Relaxed crystal structures

BaCuP (P213), relaxed in r2SCAN+rVV10:
{"group": "P2_13", "cell": {"a": 6.478}, "sites": [["Ba", "4a", 0.1088, 0.1088, 0.1088], ["Cu", "4a", 0.3931, 0.3931, 0.3931], ["P", "4a", 0.8283, 0.8283, 0.8283]]}

BaAgP (I41md), relaxed in PBEsol:
{"group": "I4_1md", "cell": {"a": 4.431, "c": 15.251}, "sites": [["Ba", "4a", 0, 0, 0], ["Ag", "4a", 0, 0, 0.5847], ["P", "4a", 0, 0, 0.4171]]}

BaAgP (I41md), relaxed in r2SCAN+rVV10:
{"group": "I4_1md", "cell": {"a": 4.469, "c": 15.425}, "sites": [["Ba", "4a", 0, 0, 0], ["Ag", "4a", 0, 0, 0.5845], ["P", "4a", 0, 0, 0.4172]]}

BaAgP (P-6m2), relaxed in PBEsol:
{"group": "P-6m2", "cell": {"a": 4.394, "c": 4.499}, "sites": [["Ba", "1a", 0, 0, 0], ["Ag", "1d", "1/3", "2/3", 0.5], ["P", "1f", "2/3", "1/3", 0.5]]}

Ba3AgZnP3 (P21/m), relaxed in r2SCAN+rVV10:
{"group": "P2_1/m", "cell": {"a": 7.764, "b": 8.615, "c": 7.704, "beta": 119.86}, "sites": [["Ba", "2a", 0, 0, 0], ["Ba", "4f", 0.3402, 0, 0.6954], ["Ag", "2e", 0.0117, 0.25, 0.3424], ["Zn", "2e", 0.6628, 0.25, 0.6572], ["P", "2e", 0.6826, 0.25, 0.9832], ["P", "2e", 0.9686, 0.25, 0.6525], ["P", "2e", 0.3507, 0.25, 0.3594]]}

Ba2ThP2S (P-3m1), relaxed in r2SCAN+rVV10:
{"group": "P-3m1", "cell": {"a": 4.366, "c": 11.105}, "sites": [["Th", "1a", 0, 0, 0], ["P", "2d", "1/3", "2/3", 0.1379], ["Ba", "2d", "2/3", "1/3", 0.3291], ["S", "1b", 0, 0, 0.5]]}

Ba2HfP2S (P-3m1), relaxed in r2SCAN+rVV10:
{"group": "P-3m1", "cell": {"a": 4.1, "c": 11.026}, "sites": [["Hf", "1a", 0, 0, 0], ["P", "2d", "1/3", "2/3", 0.1227], ["Ba", "2d", "2/3", "1/3", 0.3191], ["S", "1b", 0, 0, 0.5]]}

Ba2PaP3 (C2/m), relaxed in r2SCAN+rVV10:
{"group": "C2/m", "cell": {"a": 7.513, "b": 12.989, "c": 7.727, "beta": 109.03}, "sites": [["Pa", "4g", 0, 0.1676, 0], ["Ba", "2b", 0, 0.5, 0], ["Ba", "2c", 0, 0, 0.5], ["Ba", "4h", 0, 0.6597, 0.5], ["P", "4i", 0.1966, 0, 0.2049], ["P", "8j", 0.2567, 0.3138, 0.2085]]}

Ba2ThP2S (P63/mmc), relaxed in r2SCAN+rVV10:
{"group": "P6_3/mmc", "cell": {"a": 4.346, "c": 22.458}, "sites": [["Th", "2a", 0, 0, 0], ["S", "2b", 0, 0, 0.25], ["P", "4f", "1/3", "2/3", 0.0685], ["Ba", "4f", "2/3", "1/3", 0.1635]]}
